Relaxed structures from a DFT study of Cr on Al's site in CuAl2 (I4/mcm)

They can include metastable forms and reference structures, such as a clean host or a free molecule. Learned potentials proposed many of the starting structures, and made any amorphous part.

A periodic cell (Al63CrCu32, net moment 3.1 μB), relaxed in PBEsol:
96
Lattice="11.999 0 0 0 11.999 0 0 0 9.6361" pbc="T T T"
Al 2.027 0.987 0
Al 8.045 0.952 0
Al 5.071 2.029 0
Al 11.019 2.02 0
Cr 0.872 3.872 0
Al 6.959 3.95 0
Al 3.92 5.011 0
Al 9.986 5.026 0
Al 2.011 6.919 0
Al 8.046 6.942 0
Al 5.035 8.034 0
Al 11.028 8.071 0
Al 6.944 9.944 0
Al 0.95 9.959 0
Al 3.942 11.046 0
Al 9.952 11.045 0
Cu 3.045 2.966 1.207
Cu 8.994 2.996 1.209
Cu 5.987 5.989 1.203
Cu 11.965 6.045 1.207
Cu 2.989 8.987 1.203
Cu 8.984 9.002 1.205
Cu 6.002 11.983 1.205
Cu 11.995 11.994 1.209
Al 1.995 4.995 2.319
Al 3.968 0.948 2.414
Al 9.945 0.946 2.411
Al 6.966 2.04 2.417
Al 0.976 2.084 2.37
Al 5.056 3.947 2.414
Al 11.083 3.976 2.37
Al 8.045 5.044 2.406
Al 3.92 6.92 2.414
Al 9.947 6.968 2.414
Al 6.945 8.04 2.41
Al 0.947 8.056 2.414
Al 5.04 9.945 2.41
Al 11.039 9.966 2.417
Al 2.044 11.045 2.406
Al 8.044 11.043 2.411
Cu 0.013 0.038 3.611
Cu 3.02 3.004 3.615
Cu 9.037 3.013 3.611
Cu 0.005 6.02 3.615
Cu 5.997 5.998 3.614
Cu 2.998 8.997 3.614
Cu 8.998 9.003 3.614
Cu 6.003 11.998 3.614
Al 2.059 0.975 4.818
Al 8.056 0.963 4.818
Al 5.066 2.048 4.818
Al 11.085 2.086 4.818
Al 1.01 4.01 4.818
Al 6.977 3.958 4.818
Al 3.951 5.049 4.818
Al 9.975 5.059 4.818
Al 2.049 6.951 4.818
Al 8.046 6.953 4.818
Al 5.042 8.042 4.818
Al 11.048 8.066 4.818
Al 0.958 9.977 4.818
Al 6.954 9.954 4.818
Al 3.954 11.045 4.818
Al 9.963 11.056 4.818
Cu 0.013 0.038 6.025
Cu 3.02 3.004 6.021
Cu 9.037 3.013 6.025
Cu 0.005 6.02 6.021
Cu 5.997 5.998 6.022
Cu 2.998 8.997 6.022
Cu 8.998 9.003 6.022
Cu 6.003 11.998 6.022
Al 3.968 0.948 7.222
Al 9.945 0.946 7.225
Al 6.966 2.04 7.219
Al 5.056 3.947 7.222
Al 8.045 5.044 7.23
Al 3.92 6.92 7.222
Al 9.947 6.968 7.222
Al 6.945 8.04 7.226
Al 0.947 8.056 7.222
Al 5.04 9.945 7.226
Al 11.039 9.966 7.219
Al 2.044 11.045 7.23
Al 8.044 11.043 7.225
Al 0.976 2.084 7.266
Al 11.083 3.976 7.266
Al 1.995 4.995 7.317
Cu 3.045 2.966 8.429
Cu 8.994 2.996 8.427
Cu 5.987 5.989 8.433
Cu 11.965 6.045 8.429
Cu 2.989 8.987 8.433
Cu 8.984 9.002 8.431
Cu 6.002 11.983 8.431
Cu 11.995 11.994 8.427

A periodic cell (Al63CrCu32, net moment 3.6 μB), relaxed in r2SCAN:
96
Lattice="12.0007 0 0 0 12.0007 0 0 0 9.6017" pbc="T T T"
Al 2.041 0.977 0
Al 8.045 0.955 0
Al 5.075 2.03 0
Al 10.963 1.962 0
Cr 0.852 3.852 0
Al 6.963 3.957 0
Al 3.932 5.014 0
Al 9.977 5.041 0
Al 2.014 6.933 0
Al 8.039 6.954 0
Al 5.035 8.035 0
Al 11.03 8.075 0
Al 6.947 9.947 0
Al 0.956 9.963 0
Al 3.953 11.039 0
Al 9.955 11.045 0
Cu 3.052 2.968 1.205
Cu 8.996 3 1.206
Cu 5.99 5.993 1.2
Cu 11.969 6.052 1.205
Cu 2.993 8.99 1.2
Cu 8.987 9.006 1.201
Cu 0 11.996 1.206
Cu 6.006 11.987 1.201
Al 2.009 5.009 2.332
Al 3.971 0.949 2.405
Al 9.94 0.94 2.418
Al 6.969 2.038 2.41
Al 0.978 2.076 2.379
Al 5.06 3.95 2.407
Al 11.076 3.978 2.379
Al 8.045 5.045 2.398
Al 3.933 6.933 2.406
Al 9.95 6.972 2.405
Al 6.949 8.042 2.403
Al 0.95 8.06 2.407
Al 5.042 9.949 2.403
Al 11.038 9.969 2.41
Al 2.045 11.046 2.398
Al 8.04 11.04 2.405
Cu 0.013 0.033 3.599
Cu 3.023 3.006 3.603
Cu 9.034 3.013 3.599
Cu 0.006 6.023 3.603
Cu 6.001 6 3.602
Cu 2.999 9.001 3.602
Cu 8.999 9.004 3.602
Cu 6.003 11.999 3.602
Al 2.06 0.973 4.801
Al 8.055 0.963 4.801
Al 5.065 2.047 4.801
Al 11.083 2.082 4.801
Al 1.007 4.008 4.801
Al 6.976 3.959 4.801
Al 3.956 5.049 4.801
Al 9.974 5.06 4.801
Al 2.049 6.956 4.801
Al 8.047 6.957 4.801
Al 5.044 8.044 4.801
Al 11.047 8.065 4.801
Al 0.959 9.977 4.801
Al 6.957 9.957 4.801
Al 3.957 11.047 4.801
Al 9.963 11.055 4.801
Cu 0.013 0.033 6.002
Cu 3.023 3.006 5.999
Cu 9.034 3.013 6.002
Cu 0.006 6.023 5.999
Cu 6.001 6 6
Cu 2.999 9.001 6
Cu 8.999 9.004 6
Cu 6.003 11.999 6
Al 3.971 0.949 7.197
Al 9.94 0.94 7.184
Al 6.969 2.038 7.192
Al 0.978 2.076 7.223
Al 5.06 3.95 7.195
Al 11.076 3.978 7.223
Al 8.045 5.045 7.204
Al 3.933 6.933 7.196
Al 9.95 6.972 7.197
Al 6.949 8.042 7.199
Al 0.95 8.06 7.195
Al 5.042 9.949 7.199
Al 11.038 9.969 7.192
Al 2.045 11.046 7.204
Al 8.04 11.04 7.197
Al 2.009 5.009 7.269
Cu 3.052 2.968 8.397
Cu 8.996 3 8.396
Cu 5.99 5.993 8.402
Cu 11.969 6.052 8.397
Cu 2.993 8.99 8.402
Cu 8.987 9.006 8.401
Cu 0 11.996 8.396
Cu 6.006 11.987 8.401

A periodic cell (Al63CrCu32, net moment 3.5 μB), relaxed in RPBE:
96
Lattice="12.2137 0 0 0 12.2137 0 0 0 9.8259" pbc="T T T"
Al 2.074 0.996 0
Al 8.193 0.964 0
Al 11.181 2.02 0
Al 5.171 2.072 0
Cr 0.873 3.926 0
Al 7.078 4.018 0
Al 3.99 5.109 0
Al 10.156 5.127 0
Al 2.056 7.044 0
Al 8.197 7.061 0
Al 5.131 8.185 0
Al 11.232 8.224 0
Al 0.965 10.132 0
Al 7.064 10.117 0
Al 10.124 11.246 0
Al 4.008 11.25 0
Cu 3.106 3.02 1.233
Cu 9.152 3.052 1.234
Cu 6.096 6.098 1.227
Cu 12.18 6.159 1.233
Cu 3.045 9.15 1.227
Cu 9.146 9.164 1.229
Cu 6.111 12.199 1.229
Cu 12.212 12.206 1.234
Al 0.988 2.122 2.422
Al 11.282 4.042 2.422
Al 2.046 5.099 2.38
Al 4.034 0.959 2.463
Al 10.115 0.955 2.467
Al 7.085 2.081 2.467
Al 5.156 4.013 2.464
Al 8.195 5.142 2.454
Al 3.989 7.043 2.462
Al 10.119 7.087 2.463
Al 0.959 8.209 2.464
Al 7.066 8.19 2.458
Al 5.137 10.119 2.458
Al 11.241 10.139 2.467
Al 2.088 11.248 2.454
Al 8.192 11.246 2.459
Cu 0.014 0.038 3.683
Cu 3.075 3.058 3.687
Cu 9.198 3.067 3.683
Cu 0.005 6.128 3.687
Cu 6.105 6.107 3.685
Cu 3.053 9.159 3.685
Cu 9.159 9.164 3.685
Cu 6.111 12.212 3.685
Al 2.102 0.986 4.913
Al 8.205 0.975 4.913
Al 5.163 2.091 4.913
Al 11.291 2.131 4.913
Al 7.096 4.024 4.913
Al 1.02 4.074 4.913
Al 4.017 5.146 4.913
Al 10.146 5.155 4.913
Al 2.092 7.071 4.913
Al 8.195 7.074 4.913
Al 5.14 8.193 4.913
Al 11.251 8.217 4.913
Al 0.971 10.15 4.913
Al 7.075 10.128 4.913
Al 4.021 11.249 4.913
Al 10.136 11.259 4.913
Cu 0.014 0.038 6.143
Cu 3.075 3.058 6.139
Cu 9.198 3.067 6.143
Cu 0.005 6.128 6.139
Cu 6.105 6.107 6.14
Cu 3.053 9.159 6.14
Cu 9.159 9.164 6.141
Cu 6.111 12.212 6.141
Al 4.034 0.959 7.363
Al 10.115 0.955 7.359
Al 0.988 2.122 7.404
Al 7.085 2.081 7.359
Al 5.156 4.013 7.362
Al 11.282 4.042 7.404
Al 2.046 5.099 7.446
Al 8.195 5.142 7.372
Al 3.989 7.043 7.364
Al 10.119 7.087 7.363
Al 0.959 8.209 7.362
Al 7.066 8.19 7.368
Al 5.137 10.119 7.368
Al 11.241 10.139 7.359
Al 2.088 11.248 7.372
Al 8.192 11.246 7.367
Cu 3.106 3.02 8.593
Cu 9.152 3.052 8.592
Cu 6.096 6.098 8.599
Cu 12.18 6.159 8.593
Cu 3.045 9.15 8.599
Cu 9.146 9.164 8.597
Cu 6.111 12.199 8.597
Cu 12.212 12.206 8.592
